Relaxed structures: Al0.625Ga0.375As0.5625Sb0.4375/In0.5Ga0.5As0.875Sb0.125 on InP(001)

Each layer is strained to the substrate's lattice, and an alloy is one quasirandom cell.

A superlattice of the two layers (Al15As33Ga21In12Sb15), relaxed in r2SCAN:
96
Lattice="8.3226 0 0 0 8.3226 0 0 0 35.4304" pbc="T T T"
Al 0.028 4.174 0.644
Al 4.126 4.169 0.626
Al 0.138 8.304 0.749
Al 4.037 8.319 0.702
Sb 6.216 4.185 2.199
As 2.119 8.32 2.213
Sb 6.22 8.298 2.185
Sb 2.097 4.16 2.255
Ga 2.153 1.962 3.686
Ga 6.147 2.072 3.742
Al 2.188 6.371 3.702
Ga 6.14 6.251 3.8
Sb 0.014 2.047 5.2
As 4.128 2.049 5.155
Sb 0.026 6.279 5.213
As 4.127 6.278 5.22
Al 4.062 4.135 6.515
Ga 4.156 0.035 6.619
Al 0.141 4.159 6.732
Ga 8.316 0.004 6.806
As 2.126 0.018 8.08
As 6.19 0.019 8.081
As 2.165 4.138 8.097
Sb 6.203 4.143 8.076
Al 2.19 6.252 9.409
Al 2.108 2.063 9.485
Al 6.123 6.359 9.512
Ga 6.224 1.977 9.566
As 0.034 2.035 10.902
As 4.136 2.04 10.899
Sb 0.025 6.271 10.931
As 4.124 6.29 10.917
Al 4.16 4.152 12.18
Al 4.075 0.019 12.322
Al 8.317 4.034 12.346
Al 0.119 0.109 12.453
As 2.151 0.032 13.84
Sb 2.147 4.143 13.839
Sb 6.205 0.037 13.885
Sb 6.167 4.129 13.863
Ga 2.214 1.985 15.33
Al 2.195 6.365 15.284
Ga 6.127 6.24 15.407
Ga 6.097 2.088 15.497
Sb 0.055 2.106 16.81
Sb 0.032 6.24 16.772
As 4.114 6.287 16.834
As 4.089 2.042 16.918
Ga 4.044 4.191 18.196
Ga 0.172 4.19 18.331
Ga 4.125 8.295 18.339
In 8.32 8.316 18.563
Sb 6.237 4.154 19.634
As 2.14 4.244 19.779
As 6.062 0.001 19.856
As 2.229 8.232 19.923
Ga 2.141 6.2 21.302
In 2.147 2.118 21.354
In 6.166 2.069 21.427
In 6.199 6.25 21.407
As 0.136 6.242 22.744
As 0.013 2.064 22.871
As 4.034 6.128 22.866
As 4.136 2.184 23.048
In 0.04 4.193 24.384
Ga 4.113 4.224 24.399
In 0.061 8.275 24.399
In 4.121 8.254 24.389
As 6.126 4.285 25.795
As 2.194 4.177 25.92
As 6.239 8.19 25.909
As 2.105 8.302 26.021
Ga 2.199 2.095 27.282
In 6.107 2.11 27.274
Ga 2.115 6.22 27.344
Ga 6.195 6.198 27.34
As 0.005 6.153 28.644
Sb 0.097 2.182 28.768
As 4.142 6.244 28.772
As 4.039 2.067 28.887
Ga 4.051 4.2 30.179
Ga 0.118 4.31 30.228
Ga 4.106 8.272 30.234
In 0.009 8.198 30.263
Sb 6.24 4.185 31.621
As 6.12 8.293 31.645
As 2.093 4.305 31.686
As 2.162 8.2 31.749
In 2.08 2.102 33.146
Ga 2.11 6.243 33.222
In 6.236 1.987 33.276
In 6.215 6.328 33.335
As 0.134 6.274 34.734
As 0.041 2.044 34.807
As 4.115 2.062 34.79
As 4.025 6.263 34.762
